Relaxed structures: Fm-3m ZrN(100) on Fm-3m RbCl(100)

2 cells of ZrN(100) on 1 of RbCl(100), with [010] along [011]; the film is strained by +1.2% and +1.2% in the plane and −0.1% along its normal. The learned potential PET-MAD placed the film on the substrate, for up to three pairs of terminations. DFT then relaxed up to 6 Å on each side of the interface, with the rest of the substrate held and the rest of the film rigid, and the same atoms of each slab alone.

The interface (6 Cl, 12 N, 6 Rb and 12 Zr atoms), relaxed in r2SCAN+rVV10:
36
Lattice="4.634 0 0 0 4.634 0 0 0 44.8" pbc="T T F"
Cl 4.629 0.005 6.928
Rb 2.314 2.321 6.931
Rb 0.008 0.008 10.188
Cl 2.32 2.325 10.178
Cl 0 0 13.473
Rb 2.317 2.317 13.473
Rb 0 0 16.75
Cl 2.317 2.317 16.75
Cl 4.597 4.621 20.02
Rb 2.28 2.304 20.056
Rb 4.574 4.624 23.255
Cl 2.252 2.314 23.371
N 2.23 0.022 26.317
N 4.548 2.34 26.317
Zr 2.231 2.339 26.41
Zr 4.547 0.024 26.535
N 4.547 0.023 28.644
N 2.23 2.34 28.593
Zr 2.23 0.023 28.67
Zr 4.548 2.34 28.67
N 2.231 0.023 30.907
Zr 4.548 0.023 30.907
Zr 2.231 2.34 30.907
N 4.548 2.34 30.907
Zr 2.231 0.023 33.193
N 4.548 0.023 33.193
N 2.231 2.34 33.193
Zr 4.548 2.34 33.193
N 2.231 0.021 35.495
Zr 4.547 0.022 35.462
Zr 2.23 2.339 35.462
N 4.548 2.338 35.495
Zr 2.231 0.022 37.637
Zr 4.548 2.339 37.637
N 4.548 0.022 37.827
N 2.232 2.339 37.827

The slab of Fm-3m RbCl(100) alone (6 Cl and 6 Rb atoms), relaxed in r2SCAN+rVV10:
12
Lattice="4.634 0 0 0 4.634 0 0 0 30.24" pbc="T T F"
Cl 4.629 0.005 6.934
Rb 2.314 2.321 6.937
Rb 0.008 0.008 10.194
Cl 2.32 2.325 10.184
Cl 0 0 13.479
Rb 2.317 2.317 13.479
Rb 0 0 16.756
Cl 2.317 2.317 16.756
Cl 0.014 0.001 20.039
Rb 2.324 2.319 20.041
Rb 0.008 0.01 23.294
Cl 2.324 2.323 23.306

The strained slab of Fm-3m ZrN(100) alone (12 N and 12 Zr atoms), relaxed in r2SCAN+rVV10:
24
Lattice="4.634 0 0 0 4.634 0 0 0 25.6" pbc="T T F"
N 2.232 0.027 7.071
N 4.549 2.344 7.071
Zr 4.549 0.027 7.23
Zr 2.232 2.344 7.23
Zr 2.232 0.028 9.424
N 4.549 0.028 9.364
N 2.232 2.344 9.364
Zr 4.549 2.345 9.424
N 2.232 0.028 11.657
Zr 4.549 0.028 11.657
Zr 2.232 2.345 11.657
N 4.549 2.345 11.657
Zr 2.232 0.028 13.943
N 4.549 0.028 13.943
N 2.232 2.345 13.943
Zr 4.549 2.345 13.943
N 2.232 0.026 16.245
Zr 4.548 0.027 16.212
Zr 2.231 2.344 16.212
N 4.549 2.343 16.245
Zr 2.232 0.027 18.387
Zr 4.549 2.344 18.387
N 4.55 0.027 18.577
N 2.233 2.344 18.577
